Relaxed crystal structures

Cs2HgInBr6 (Fm-3m), relaxed in r2SCAN:
{"group": "Fm-3m", "cell": {"a": 11.275}, "sites": [["Cs", "8c", 0.25, 0.25, 0.25], ["Hg", "4a", 0, 0, 0], ["In", "4b", 0.5, 0.5, 0.5], ["Br", "24e", 0.2582, 0, 0]]}

CsRb2Br3 (P-3m1), relaxed in r2SCAN:
{"group": "P-3m1", "cell": {"a": 4.98, "c": 12.26}, "sites": [["Cs", "1a", 0, 0, 0], ["Rb", "2d", "2/3", "1/3", 0.3401], ["Br", "2d", "1/3", "2/3", 0.1804], ["Br", "1b", 0, 0, 0.5]]}

CsKSrBr4 (Imma), relaxed in r2SCAN:
{"group": "Imma", "cell": {"a": 9.401, "b": 9.226, "c": 14.969}, "sites": [["Cs", "4e", 0, 0.25, 0.3656], ["Sr", "4a", 0, 0, 0], ["K", "4d", 0.25, 0.25, 0.75], ["Br", "8h", 0, 0.9883, 0.2024], ["Br", "8i", 0.2175, 0.25, 0.9816]]}

CsBaInBr4 (Imma), relaxed in r2SCAN:
{"group": "Imma", "cell": {"a": 9.59, "b": 9.766, "c": 14.895}, "sites": [["Cs", "4e", 0, 0.25, 0.3651], ["Ba", "4a", 0, 0, 0], ["In", "4d", 0.25, 0.25, 0.75], ["Br", "8h", 0, 0.9792, 0.2141], ["Br", "8i", 0.2212, 0.25, 0.9814]]}

CsKLi2Br4 (I-4), relaxed in r2SCAN:
{"group": "I-4", "cell": {"a": 7.68, "c": 8.918}, "sites": [["Li", "2a", 0, 0, 0], ["Li", "2c", 0, 0.5, 0.25], ["Cs", "2b", 0, 0, 0.5], ["K", "2d", 0, 0.5, 0.75], ["Br", "8g", 0.1611, 0.2313, 0.1452]]}

CsK3Br4 (P-6m2), relaxed in r2SCAN:
{"group": "P-6m2", "cell": {"a": 5.827, "c": 13.494}, "sites": [["Cs", "1a", 0, 0, 0], ["K", "1b", 0, 0, 0.5], ["K", "2h", "1/3", "2/3", 0.2562], ["Br", "1c", "1/3", "2/3", 0], ["Br", "1d", "1/3", "2/3", 0.5], ["Br", "2g", 0, 0, 0.2619]]}

Cs2Rb7Br9 (Amm2), relaxed in r2SCAN:
{"group": "Amm2", "cell": {"a": 6.98, "b": 6.941, "c": 35.442}, "sites": [["Cs", "2a", 0, 0, 0], ["Br", "2a", 0, 0, 0.1017], ["Rb", "2a", 0, 0, 0.2023], ["Br", "2a", 0, 0, 0.3012], ["Rb", "2a", 0, 0, 0.4024], ["Br", "2a", 0, 0, 0.5008], ["Rb", "2a", 0, 0, 0.5991], ["Br", "2a", 0, 0, 0.7], ["Rb", "2a", 0, 0, 0.7986], ["Br", "2a", 0, 0, 0.8985], ["Cs", "2b", 0.5, 0, 0.1044], ["Br", "2b", 0.5, 0, 0.2042], ["Rb", "2b", 0.5, 0, 0.3006], ["Br", "2b", 0.5, 0, 0.3965], ["Br", "2b", 0.5, 0, 0.6056], ["Rb", "2b", 0.5, 0, 0.7013], ["Br", "2b", 0.5, 0, 0.7983], ["Rb", "2b", 0.5, 0, 0.8925]]}

CsK4Br5 (Pmma), relaxed in r2SCAN:
{"group": "Pmma", "cell": {"a": 6.716, "b": 6.578, "c": 20.65}, "sites": [["Cs", "2e", 0.25, 0, 0.0811], ["Br", "2e", 0.25, 0, 0.2574], ["K", "2e", 0.25, 0, 0.4211], ["Br", "2e", 0.25, 0, 0.5823], ["K", "2e", 0.25, 0, 0.7476], ["Br", "2e", 0.25, 0, 0.9084], ["K", "2f", 0.25, 0.5, 0.2684], ["Br", "2f", 0.25, 0.5, 0.423], ["K", "2f", 0.25, 0.5, 0.5817], ["Br", "2f", 0.25, 0.5, 0.7389]]}

CsK4Br5 (I4/mmm), relaxed in r2SCAN:
{"group": "I4/mmm", "cell": {"a": 4.82, "c": 33.786}, "sites": [["Cs", "2a", 0, 0, 0], ["K", "4e", 0, 0, 0.202], ["K", "4e", 0, 0, 0.3968], ["Br", "2b", 0, 0, 0.5], ["Br", "4e", 0, 0, 0.1056], ["Br", "4e", 0, 0, 0.2991]]}

Cs2Ca3Br8 (R-3m), relaxed in r2SCAN:
{"group": "R-3m", "cell": {"a": 8.722, "c": 26.764}, "sites": [["Cs", "6c", 0, 0, 0.137], ["Ca", "9e", 0.5, 0, 0], ["Br", "6c", 0, 0, 0.2724], ["Br", "18h", 0.1806, 0.8194, 0.0583]]}
